Relaxed structures from a DFT study of the reaction Al(CH3)3* → Al(CH3)2* + CH3* on Al/Ni-terminated NiAl(110) precovered with 3.2 CH2CHCH2 per nm²

They can include metastable forms and reference structures, such as a clean host or a free molecule. Learned potentials proposed many of the starting structures, and made any amorphous part.

A slab (Al32C9H15Ni32), relaxed in rev-vdW-DF2 with the first 32 atoms held:
88
Lattice="9.9787 0 0 -3.3262 9.408 0 0 0 25" pbc="T T F"
Ni 0 0 6
Al 2.495 0 6
Ni 4.989 0 6
Al 7.484 0 6
Al -0.832 2.352 6
Ni 1.663 2.352 6
Al 4.158 2.352 6
Ni 6.652 2.352 6
Ni -1.663 4.704 6
Al 0.832 4.704 6
Ni 3.326 4.704 6
Al 5.821 4.704 6
Al -2.495 7.056 6
Ni 0 7.056 6
Al 2.495 7.056 6
Ni 4.989 7.056 6
Al 0.832 1.176 8.037
Ni 3.326 1.176 8.037
Al 5.821 1.176 8.037
Ni 8.316 1.176 8.037
Ni 0 3.528 8.037
Al 2.495 3.528 8.037
Ni 4.989 3.528 8.037
Al 7.484 3.528 8.037
Al -0.832 5.88 8.037
Ni 1.663 5.88 8.037
Al 4.158 5.88 8.037
Ni 6.653 5.88 8.037
Ni -1.663 8.232 8.037
Al 0.832 8.232 8.037
Ni 3.326 8.232 8.037
Al 5.821 8.232 8.037
Ni 0.011 0.025 10.034
Al 2.515 0.004 10.005
Al 9.13 2.324 10.05
Ni 1.66 2.351 10.009
Ni 4.977 7.06 10.013
Ni 1.701 9.385 10.018
Al 7.51 0.01 10.081
Ni 6.643 2.346 10.066
Al 4.161 2.375 10.067
Ni -1.665 4.741 10.09
Al 0.841 4.737 10.103
Ni 3.308 4.706 10.067
Al 5.799 4.688 10.071
Al 7.48 7.043 10.074
Al 2.476 7.054 10.106
Ni -0.011 7.02 10.159
Ni -0.026 3.487 11.915
Ni -1.626 8.33 11.925
Ni 3.307 1.151 11.963
Al 5.769 1.155 12.012
Al 7.501 3.52 12.003
Al 4.121 5.931 12.008
Al 5.907 8.198 12.008
Al 0.849 1.194 12.142
Al 2.471 3.489 12.089
Ni 6.51 5.851 12.098
Al 0.85 8.269 12.089
Ni 3.42 8.287 12.119
Ni 8.304 1.208 12.241
Ni 5.002 3.452 12.23
Al -0.928 5.9 12.263
Ni 1.713 5.858 12.251
C 5.968 4.096 14.113
C 6.033 5.562 14.064
C 3.883 8.548 14.092
C 7.443 0.589 14.158
C 0.887 6.355 14.249
C 8.718 1.19 14.28
C 4.772 3.355 14.274
H 6.919 3.579 14.328
C 1.974 5.465 14.298
C -0.525 5.962 14.294
H 6.57 1.206 14.409
H 1.1 7.417 14.437
H 5.111 6.017 14.459
H 4.755 7.985 14.462
H 9.562 0.552 14.567
H 4.823 2.321 14.621
H 3.888 3.884 14.63
H 1.767 4.435 14.605
H 2.938 5.855 14.635
H 6.894 5.991 14.589
H 2.986 8.229 14.64
H 8.791 2.213 14.653
H -0.688 4.972 14.744
H -1.163 6.726 14.76
